Relaxed structures from a DFT study of Y on Hf's site in HfO2 (P21/c)

They can include metastable forms and reference structures, such as a clean host or a free molecule. Learned potentials proposed many of the starting structures, and made any amorphous part.

A periodic cell (Hf47O96Y, net moment 1 μB), relaxed in HSE06:
144
Lattice="-4.2489 10.3633 -5.2169 4.2489 10.3633 5.2169 11.0918 -5.1816 -5.2374" pbc="T T T"
Hf 7.721 5.401 -8.927
O 6.156 6.525 -7.944
O 6.648 3.851 -7.729
O 6.654 9.031 -7.721
O 8.452 0.877 -7.01
O 3.36 6.049 -7.037
O 8.452 6.041 -7.037
O 8.481 11.235 -7.045
Hf 5.093 10.154 -6.755
Hf 5.085 4.972 -6.748
Hf 7.281 2.377 -6.31
Hf 2.219 7.577 -6.301
Hf 7.297 7.561 -6.312
O 9.038 -1.728 -6.058
O 9.008 3.444 -6.037
O 3.929 3.451 -6.037
O -1.184 8.617 -6.048
O 3.922 8.649 -6.023
O 9.02 8.642 -6.037
O 10.854 1.263 -5.353
O 10.737 6.412 -5.368
O 10.845 -3.928 -5.322
O 5.727 1.254 -5.331
O 5.729 6.441 -5.334
O 0.631 6.477 -5.34
O 0.635 11.625 -5.326
O 5.745 11.623 -5.349
O 10.845 11.616 -5.348
O 6.219 3.934 -5.111
O 1.117 9.123 -5.11
O 6.218 9.112 -5.108
O 8.034 1.732 -4.413
O 2.939 6.906 -4.419
O 8.025 6.921 -4.411
O -2.182 12.086 -4.406
O 2.946 12.086 -4.432
O 8.044 12.087 -4.424
Hf 4.668 13.168 -4.158
Hf 9.773 -2.371 -4.149
Hf 4.652 2.809 -4.134
Hf 9.759 2.799 -4.147
Hf -0.459 7.995 -4.137
Hf 4.655 7.99 -4.129
Hf 9.752 7.987 -4.14
Hf -0.468 13.173 -4.145
Hf 9.766 13.166 -4.149
Hf 6.876 0.214 -3.704
Hf 11.984 0.216 -3.721
Hf 1.751 5.389 -3.702
Hf 6.871 5.399 -3.699
Hf 11.973 5.373 -3.71
Hf 1.767 10.591 -3.702
Hf 6.875 10.583 -3.703
Hf 11.981 10.59 -3.7
Hf 6.899 15.758 -3.728
O 8.596 -0.866 -3.429
O 3.479 4.322 -3.424
O 8.595 4.325 -3.434
O -1.643 9.5 -3.426
O 3.472 9.497 -3.409
O 8.589 9.496 -3.422
O 3.514 14.692 -3.434
O 8.605 14.687 -3.435
O 5.316 1.335 -2.724
O 10.418 1.328 -2.743
O 0.198 6.535 -2.728
O 5.309 6.523 -2.72
O 10.419 6.513 -2.735
O 0.169 11.674 -2.724
O 5.312 11.704 -2.742
O 10.398 11.705 -2.725
O 5.316 16.879 -2.735
O 5.804 -1.342 -2.511
O 10.888 3.831 -2.512
O 5.784 3.85 -2.503
O 0.676 9.042 -2.498
O 5.785 9.03 -2.493
O 10.895 9.029 -2.517
O 0.646 14.188 -2.514
O 5.817 14.205 -2.543
O 0.722 3.889 -2.441
O 2.554 0.879 -1.798
O 7.617 0.863 -1.812
O 7.61 6.044 -1.8
O 2.519 6.076 -1.82
O 12.743 6.056 -1.835
O 7.617 11.226 -1.811
O 2.537 11.323 -1.825
O 2.501 16.33 -1.743
Hf 4.327 15.404 -1.575
Hf 4.239 -0.214 -1.527
Hf -0.899 4.982 -1.534
Hf 4.218 4.973 -1.531
Hf 9.335 4.968 -1.539
Hf -0.934 10.115 -1.53
Hf 4.234 10.147 -1.525
Hf 9.334 10.15 -1.534
Hf -0.901 15.332 -1.528
Hf 1.334 2.371 -1.077
Hf 6.447 2.377 -1.096
Hf 11.559 2.375 -1.105
Hf 1.333 7.563 -1.09
Hf 6.437 7.554 -1.079
Hf 11.564 7.559 -1.112
Hf 1.179 12.668 -1.101
Hf 6.451 12.742 -1.095
Hf 1.331 17.913 -1.074
O 2.938 13.884 -0.935
O 3.057 3.464 -0.802
O 8.169 3.454 -0.828
O 13.271 3.454 -0.817
O 8.16 8.635 -0.81
O 3.038 8.672 -0.792
O 4.878 6.429 -0.109
O 9.993 6.44 -0.127
O 4.934 11.569 -0.148
O 5.37 14.342 0.012
O 0.237 3.924 0.129
O 5.369 3.925 0.11
O 10.479 3.931 0.083
O 0.232 9.099 0.109
O 5.362 9.081 0.121
O 10.475 9.109 0.092
O 0.241 14.277 0.101
O 0.246 19.465 0.109
O 1.943 12.035 0.725
O 2.077 6.898 0.796
O 7.182 6.902 0.831
O 12.299 6.912 0.779
O 7.177 12.106 0.812
O 2.047 17.31 0.824
Hf 3.796 7.982 1.092
Hf 8.912 7.992 1.065
Y 3.783 13.108 1.138
Hf 6.016 5.371 1.524
Hf 6.033 10.566 1.53
O 2.607 4.315 1.8
O 2.617 9.484 1.817
O 7.753 9.5 1.793
O 2.598 14.781 1.8
O 4.465 6.498 2.502
O 4.51 11.613 2.584
O 4.934 8.997 2.723
Hf 3.371 10.141 3.7

A periodic cell (Hf47O96Y, charge +1, net moment 2 μB), relaxed in HSE06:
144
Lattice="-4.2489 10.3633 -5.2169 4.2489 10.3633 5.2169 11.0918 -5.1816 -5.2374" pbc="T T T"
Hf 7.724 5.389 -8.929
O 6.159 6.526 -7.957
O 6.643 3.847 -7.728
O 6.652 9.028 -7.73
O 8.422 0.84 -7.017
O 8.454 6.028 -7.045
O 3.363 6.052 -7.046
O 8.48 11.23 -7.039
Hf 5.093 10.153 -6.763
Hf 5.085 4.971 -6.749
Hf 7.279 2.373 -6.302
Hf 2.23 7.574 -6.309
Hf 7.289 7.554 -6.324
O 9.065 -1.741 -6.153
O 9.01 3.43 -6.035
O 3.929 3.451 -6.041
O -1.201 8.614 -6.005
O 3.926 8.648 -6.027
O 9.014 8.626 -6.048
O 10.738 6.4 -5.366
O 5.744 11.619 -5.351
O 10.846 -3.942 -5.329
O 5.723 1.247 -5.328
O 10.85 1.26 -5.35
O 5.723 6.436 -5.34
O 0.636 6.485 -5.337
O 0.635 11.624 -5.324
O 10.873 11.62 -5.331
O 6.217 3.925 -5.111
O 1.128 9.131 -5.107
O 6.222 9.108 -5.115
O 8.031 1.729 -4.413
O 2.937 6.909 -4.417
O 8.014 6.911 -4.421
O -2.182 12.07 -4.413
O 2.948 12.091 -4.429
O 8.042 12.089 -4.425
Hf 9.778 -2.376 -4.164
Hf 4.672 13.169 -4.157
Hf 9.747 13.183 -4.151
Hf 4.652 2.802 -4.133
Hf 9.752 2.804 -4.139
Hf -0.386 8.016 -4.124
Hf 4.657 7.99 -4.131
Hf 9.728 7.964 -4.147
Hf -0.471 13.165 -4.148
Hf 6.873 0.208 -3.706
Hf 11.984 0.213 -3.714
Hf 1.759 5.387 -3.702
Hf 6.861 5.392 -3.699
Hf 11.971 5.374 -3.707
Hf 1.779 10.605 -3.698
Hf 6.873 10.578 -3.709
Hf 11.846 10.57 -3.694
Hf 6.895 15.763 -3.735
O 8.603 -0.866 -3.455
O 3.471 4.311 -3.421
O 8.591 4.324 -3.433
O -1.66 9.438 -3.417
O 3.476 9.504 -3.407
O 8.598 9.498 -3.425
O 3.504 14.678 -3.416
O 8.606 14.701 -3.447
O 5.309 1.327 -2.721
O 10.421 1.331 -2.742
O 0.209 6.546 -2.71
O 5.302 6.517 -2.721
O 10.415 6.517 -2.731
O 0.164 11.666 -2.723
O 5.313 11.704 -2.742
O 10.367 11.716 -2.721
O 5.314 16.876 -2.735
O 5.8 -1.346 -2.51
O 5.78 3.845 -2.503
O 10.889 3.836 -2.515
O 0.669 3.892 -2.452
O 0.69 9.047 -2.501
O 5.789 9.027 -2.499
O 10.902 9.032 -2.526
O 0.64 14.183 -2.509
O 5.819 14.212 -2.546
O 2.55 0.876 -1.8
O 7.617 0.859 -1.817
O 7.609 6.046 -1.807
O 12.73 6.028 -1.822
O 2.513 6.064 -1.812
O 7.608 11.22 -1.809
O 2.534 11.326 -1.802
O 2.507 16.357 -1.754
Hf 4.323 15.41 -1.573
Hf 4.233 -0.217 -1.524
Hf -0.884 5.032 -1.512
Hf 4.216 4.967 -1.527
Hf 9.33 4.968 -1.539
Hf -0.936 10.105 -1.528
Hf 4.244 10.148 -1.528
Hf 9.311 10.144 -1.519
Hf -0.912 15.321 -1.535
Hf 1.326 2.369 -1.082
Hf 6.447 2.373 -1.098
Hf 11.553 2.376 -1.107
Hf 6.432 7.546 -1.082
Hf 1.347 7.569 -1.081
Hf 11.565 7.552 -1.118
Hf 1.168 12.671 -1.098
Hf 6.453 12.749 -1.101
Hf 1.328 17.912 -1.11
O 2.947 13.855 -0.943
O 13.283 3.442 -0.827
O 3.044 3.461 -0.803
O 8.165 3.457 -0.822
O 8.152 8.632 -0.805
O 3.047 8.668 -0.8
O 4.872 6.429 -0.107
O 9.991 6.436 -0.125
O 4.926 11.58 -0.145
O 5.373 14.348 0.012
O 0.231 3.931 0.122
O 5.361 3.922 0.11
O 10.482 3.929 0.081
O 0.232 9.095 0.107
O 5.363 9.087 0.116
O 10.473 9.101 0.086
O 0.212 14.277 0.101
O 0.267 19.436 0.114
O 2.072 6.904 0.803
O 7.183 6.889 0.822
O 12.301 6.926 0.765
O 1.905 12.108 0.78
O 7.176 12.1 0.806
O 2.124 17.179 0.87
Hf 3.796 7.981 1.085
Hf 8.91 7.983 1.065
Y 3.803 13.089 1.115
Hf 6.014 5.367 1.524
Hf 6.039 10.564 1.527
O 2.648 14.977 1.611
O 2.604 4.31 1.801
O 2.631 9.506 1.797
O 7.743 9.481 1.809
O 4.459 6.495 2.506
O 4.511 11.608 2.576
O 4.937 8.983 2.719
Hf 3.368 10.139 3.694

A periodic cell (Hf47O96Y, net moment 1 μB), relaxed in HSE06:
144
Lattice="-4.2489 10.3633 -5.2169 4.2489 10.3633 5.2169 11.0918 -5.1816 -5.2374" pbc="T T T"
Hf 7.73 5.397 -8.93
O 6.158 6.527 -7.958
O 6.641 3.859 -7.731
O 6.643 9.028 -7.729
O 8.449 0.893 -7.037
O 8.464 6.048 -7.048
O 3.36 6.051 -7.042
O 8.47 11.233 -7.037
Hf 5.079 4.973 -6.753
Hf 5.079 10.146 -6.76
Hf 7.294 2.393 -6.303
Hf 2.188 7.551 -6.312
Hf 7.294 7.559 -6.322
O 9.039 -1.719 -6.129
O 3.939 3.441 -6.05
O 9.014 3.47 -6.027
O -1.219 8.645 -6.005
O 3.91 8.635 -6.042
O 9.006 8.641 -6.048
O 10.782 6.438 -5.369
O 5.735 11.615 -5.354
O 10.841 -3.916 -5.337
O 5.736 1.249 -5.337
O 10.851 1.277 -5.336
O 5.727 6.437 -5.345
O 0.607 6.451 -5.335
O 0.631 11.616 -5.331
O 10.823 11.648 -5.348
O 6.218 3.932 -5.11
O 1.104 9.105 -5.106
O 6.212 9.107 -5.121
O 8.039 1.734 -4.417
O 2.929 6.898 -4.426
O 8.026 6.915 -4.425
O -2.18 12.077 -4.42
O 2.934 12.085 -4.422
O 8.03 12.101 -4.427
Hf 9.769 -2.382 -4.155
Hf 9.755 7.977 -4.166
Hf 4.656 13.168 -4.152
Hf 9.732 13.207 -4.161
Hf 4.651 2.802 -4.138
Hf 9.756 2.819 -4.142
Hf -0.457 7.985 -4.136
Hf 4.647 7.984 -4.148
Hf -0.461 13.168 -4.138
Hf 6.87 0.212 -3.71
Hf 11.984 0.22 -3.701
Hf 1.755 5.384 -3.708
Hf 6.863 5.4 -3.704
Hf 11.97 5.395 -3.719
Hf 1.763 10.583 -3.696
Hf 6.872 10.577 -3.714
Hf 11.837 10.646 -3.715
Hf 6.863 15.769 -3.719
O 8.601 -0.859 -3.459
O 3.49 14.688 -3.451
O 3.476 4.31 -3.421
O 8.588 4.327 -3.431
O -1.658 9.467 -3.41
O 3.476 9.489 -3.427
O 8.601 9.503 -3.435
O 8.588 14.707 -3.441
O 5.311 1.332 -2.729
O 10.412 1.337 -2.739
O 0.165 6.505 -2.721
O 5.298 6.517 -2.73
O 10.411 6.525 -2.734
O 0.191 11.69 -2.729
O 5.309 11.696 -2.749
O 10.365 11.733 -2.73
O 5.31 16.881 -2.737
O 5.8 -1.339 -2.508
O 5.782 3.846 -2.504
O 10.885 3.845 -2.517
O 0.67 9.021 -2.505
O 5.791 9.024 -2.512
O 10.907 9.046 -2.525
O 0.655 14.21 -2.513
O 5.795 14.205 -2.543
O 0.667 3.896 -2.448
O 2.559 0.887 -1.81
O 7.61 0.857 -1.818
O 7.606 6.046 -1.815
O 12.728 6.045 -1.825
O 2.502 6.065 -1.816
O 2.508 11.234 -1.801
O 7.615 11.222 -1.822
O 2.513 16.439 -1.839
Hf 4.234 -0.221 -1.52
Hf -0.871 5.024 -1.466
Hf 4.214 4.965 -1.531
Hf 9.324 4.966 -1.539
Hf -0.904 10.148 -1.527
Hf 4.234 10.135 -1.541
Hf 9.315 10.142 -1.528
Hf -0.905 15.326 -1.535
Hf 4.228 15.32 -1.543
Hf 1.332 2.368 -1.09
Hf 6.439 2.372 -1.097
Hf 11.541 2.379 -1.107
Hf 1.342 7.569 -1.087
Hf 6.432 7.551 -1.092
Hf 11.551 7.554 -1.121
Hf 1.32 12.745 -1.091
Hf 6.455 12.745 -1.111
Hf 1.329 17.906 -1.099
O 3.001 13.872 -0.874
O 8.163 3.447 -0.832
O 3.041 3.468 -0.801
O 13.261 3.461 -0.832
O 3.051 8.641 -0.807
O 8.154 8.639 -0.817
O 4.959 11.542 -0.16
O 4.869 6.426 -0.115
O 9.985 6.438 -0.132
O 5.437 14.335 0.034
O 0.222 3.941 0.13
O 5.356 3.917 0.102
O 10.468 3.93 0.084
O 0.239 9.11 0.107
O 5.362 9.069 0.113
O 10.468 9.101 0.09
O 0.206 14.323 0.103
O 0.238 19.473 0.11
O 2.065 6.905 0.804
O 7.187 6.896 0.784
O 12.291 6.925 0.768
O 1.936 12.111 0.797
O 7.188 12.089 0.8
O 2.088 17.181 0.799
Hf 3.791 7.983 1.088
Hf 8.907 7.975 1.07
Y 3.847 13.072 1.061
Hf 6.012 5.392 1.512
Hf 6.043 10.551 1.522
O 2.597 4.303 1.806
O 2.624 9.511 1.791
O 7.743 9.473 1.809
O 2.527 14.752 1.813
O 4.431 6.5 2.497
O 4.52 11.602 2.568
O 4.93 8.991 2.716
Hf 3.367 10.15 3.688

A periodic cell (Hf47O96Y, charge -1), relaxed in HSE06:
144
Lattice="-4.2489 10.3633 -5.2169 4.2489 10.3633 5.2169 11.0918 -5.1816 -5.2374" pbc="T T T"
Hf 7.73 5.401 -8.93
O 6.16 6.518 -7.949
O 6.649 3.851 -7.733
O 6.645 9.026 -7.723
O 8.453 0.888 -7.006
O 3.361 6.04 -7.035
O 8.463 6.05 -7.043
O 8.474 11.23 -7.045
Hf 5.081 4.965 -6.756
Hf 5.081 10.144 -6.754
Hf 7.29 2.385 -6.312
Hf 2.185 7.547 -6.311
Hf 7.298 7.558 -6.316
O 9.025 -1.729 -6.043
O 3.936 3.439 -6.046
O 9.014 3.464 -6.036
O -1.204 8.649 -6.027
O 3.911 8.629 -6.041
O 9.009 8.648 -6.04
O 10.77 6.432 -5.369
O 10.844 11.628 -5.358
O 10.843 -3.921 -5.329
O 5.735 1.251 -5.338
O 10.849 1.264 -5.349
O 5.731 6.435 -5.343
O 0.603 6.453 -5.336
O 0.633 11.617 -5.332
O 5.739 11.616 -5.35
O 6.22 3.932 -5.114
O 1.112 9.106 -5.111
O 6.21 9.106 -5.116
O 8.034 1.736 -4.411
O 2.93 6.896 -4.429
O 8.03 6.915 -4.421
O -2.177 12.082 -4.414
O 2.935 12.089 -4.421
O 8.043 12.085 -4.43
Hf 9.761 2.802 -4.152
Hf 9.769 7.982 -4.159
Hf 9.764 13.169 -4.156
Hf 9.765 -2.377 -4.148
Hf 4.651 2.806 -4.14
Hf -0.464 7.99 -4.137
Hf 4.646 7.98 -4.146
Hf -0.459 13.173 -4.137
Hf 4.657 13.169 -4.15
Hf 6.872 0.213 -3.707
Hf 11.98 0.212 -3.717
Hf 1.747 5.384 -3.705
Hf 6.872 5.399 -3.705
Hf 11.968 5.386 -3.723
Hf 1.763 10.578 -3.698
Hf 6.874 10.577 -3.707
Hf 11.985 10.588 -3.701
Hf 6.87 15.755 -3.713
O 3.5 14.702 -3.463
O 8.592 -0.864 -3.433
O 3.486 4.318 -3.425
O 8.595 4.323 -3.435
O -1.64 9.502 -3.418
O 3.48 9.488 -3.432
O 8.591 9.493 -3.431
O 8.593 14.679 -3.435
O 5.315 1.335 -2.73
O 10.412 1.326 -2.742
O 0.195 6.532 -2.721
O 5.308 6.518 -2.731
O 10.414 6.511 -2.736
O 0.194 11.697 -2.729
O 5.307 11.695 -2.746
O 10.402 11.707 -2.733
O 5.313 16.88 -2.736
O 5.798 -1.34 -2.509
O 5.789 3.847 -2.506
O 10.886 3.83 -2.515
O 0.672 9.035 -2.502
O 5.789 9.025 -2.506
O 10.896 9.025 -2.516
O 0.657 14.216 -2.516
O 5.793 14.199 -2.539
O 0.722 3.892 -2.437
O 2.555 0.889 -1.811
O 7.609 0.856 -1.809
O 7.611 6.041 -1.811
O 2.519 6.07 -1.818
O 12.733 6.051 -1.83
O 2.509 11.222 -1.819
O 7.619 11.227 -1.823
O 2.505 16.427 -1.822
Hf 4.233 -0.218 -1.527
Hf -0.904 4.973 -1.53
Hf 4.218 4.966 -1.534
Hf 9.332 4.962 -1.541
Hf -0.905 10.148 -1.526
Hf 4.23 10.137 -1.533
Hf 9.333 10.147 -1.543
Hf -0.895 15.329 -1.527
Hf 4.224 15.315 -1.538
Hf 1.332 2.372 -1.086
Hf 6.441 2.374 -1.095
Hf 11.553 2.371 -1.106
Hf 1.329 7.556 -1.094
Hf 6.439 7.555 -1.09
Hf 11.558 7.553 -1.108
Hf 1.323 12.733 -1.099
Hf 6.442 12.741 -1.099
Hf 1.33 17.915 -1.09
O 3.01 13.842 -0.913
O 8.168 3.444 -0.834
O 3.055 3.464 -0.802
O 13.268 3.453 -0.825
O 3.047 8.642 -0.805
O 8.162 8.638 -0.819
O 4.951 11.546 -0.152
O 4.876 6.425 -0.118
O 9.987 6.434 -0.131
O 5.433 14.338 0.035
O 0.232 3.922 0.132
O 5.365 3.919 0.103
O 10.472 3.926 0.086
O 0.238 9.103 0.106
O 5.361 9.069 0.116
O 10.471 9.105 0.096
O 0.228 14.296 0.105
O 0.236 19.478 0.109
O 2.067 6.895 0.796
O 7.185 6.906 0.792
O 12.29 6.904 0.786
O 1.952 12.049 0.754
O 7.189 12.092 0.803
O 2.048 17.298 0.811
Hf 3.787 7.982 1.086
Hf 8.908 7.982 1.071
Y 3.79 13.136 1.091
Hf 6.012 5.395 1.515
Hf 6.026 10.565 1.523
O 2.6 4.304 1.804
O 2.614 9.489 1.805
O 7.743 9.487 1.797
O 2.589 14.777 1.837
O 4.433 6.505 2.49
O 4.506 11.616 2.572
O 4.928 9.002 2.716
Hf 3.367 10.149 3.692
